Relaxed crystal structures

SrO2 (Pna21), relaxed in r2SCAN:
{"group": "Pna2_1", "cell": {"a": 7.408, "b": 3.756, "c": 6.348}, "sites": [["Sr", "4a", 0.3744, 0.6752, 0], ["O", "4a", 0.157, 0.1772, 0.0986], ["O", "4a", 0.0915, 0.328, 0.8947]]}
